Relaxed structures: In0.25Al0.625Ga0.125As/Al0.25Ga0.75As0.375P0.625 on GaAs(001)

Each layer is strained to the substrate's lattice, and an alloy is one quasirandom cell.

A superlattice of the two layers (Al18As35Ga23In7P13), relaxed in r2SCAN:
96
Lattice="7.9917 0 0 0 7.9917 0 0 0 33.8365" pbc="T T T"
Al 4.045 0.04 0.721
In 7.942 0.002 0.754
Al 4.034 3.962 0.756
Ga 7.942 3.999 0.78
As 2.106 0.008 2.142
As 1.998 3.991 2.081
As 5.886 0.002 2.329
As 5.98 3.998 2.266
In 2.01 2.016 3.738
Al 5.984 2.011 3.708
In 2.017 5.979 3.724
Ga 5.97 5.983 3.734
As 4.114 2.008 5.243
As 7.878 1.997 5.224
As 7.9 5.998 5.24
As 4.085 5.99 5.277
Al 7.946 0.014 6.643
Al 4.039 3.983 6.643
Al 7.942 3.986 6.637
Al 4.043 0.02 6.65
As 1.998 0.097 7.992
As 2.004 3.904 7.97
As 5.996 0 8.124
As 5.981 3.998 8.102
Al 2.018 2.013 9.508
Al 5.979 2.011 9.515
In 2.023 5.985 9.522
Al 5.976 5.982 9.515
As 7.983 2.085 10.881
As 4.013 1.991 10.971
As 7.883 5.911 10.977
As 4.116 6.002 11.065
Al 4.055 0.019 12.448
Al 4.042 3.977 12.418
Ga 7.931 3.974 12.419
In 7.929 0.028 12.454
As 1.991 3.992 13.712
As 2.096 0.001 13.84
As 5.984 3.965 13.933
As 5.891 0.013 14.064
In 2.013 2.039 15.397
Al 5.978 2.027 15.437
In 2 5.95 15.391
Ga 5.981 5.948 15.406
As 4.083 2.04 16.943
As 7.906 2.022 16.91
As 4.081 5.947 16.922
As 7.898 5.967 16.913
Ga 7.959 0.005 18.275
Ga 4.025 7.983 18.261
Ga 4.024 4 18.384
Ga 7.958 3.988 18.363
As 2.003 0.001 19.636
As 5.984 0.003 19.703
P 1.996 3.99 19.656
P 5.991 3.988 19.721
Al 2.034 2.038 21.024
Ga 1.995 5.948 21
Ga 5.995 5.948 21.043
Ga 5.952 2.04 21.071
As 0.011 2.007 22.416
P 3.983 2.01 22.396
As 0.009 5.981 22.428
As 3.986 5.982 22.417
Al 0.004 0.003 23.806
Ga 3.992 0.054 23.76
Ga 3.991 3.943 23.776
Al 0.005 3.99 23.826
P 2.011 0.014 25.099
P 5.98 0.014 25.089
P 2.013 3.979 25.105
P 5.978 3.98 25.095
Al 2.003 2 26.427
Ga 5.99 2 26.428
Ga 2.049 5.99 26.382
Ga 5.941 5.99 26.382
P 0.004 2.009 27.736
P 3.994 2.001 27.726
As 0.001 5.984 27.742
P 3.993 5.989 27.73
Ga 3.992 0.001 29.02
Ga 3.993 3.992 29.044
Ga 0.007 0.053 29.071
Ga 0.005 3.943 29.124
As 5.978 0.013 30.43
P 2.037 3.976 30.413
P 5.96 3.978 30.381
As 2.018 0.017 30.465
Ga 5.975 5.923 31.724
Al 2.078 2.066 31.829
Ga 5.927 2.064 31.779
Ga 2.025 5.925 31.769
As 7.973 2.11 33.103
As 7.972 5.889 33.101
P 4.029 2.02 33.214
As 4.026 5.977 33.195
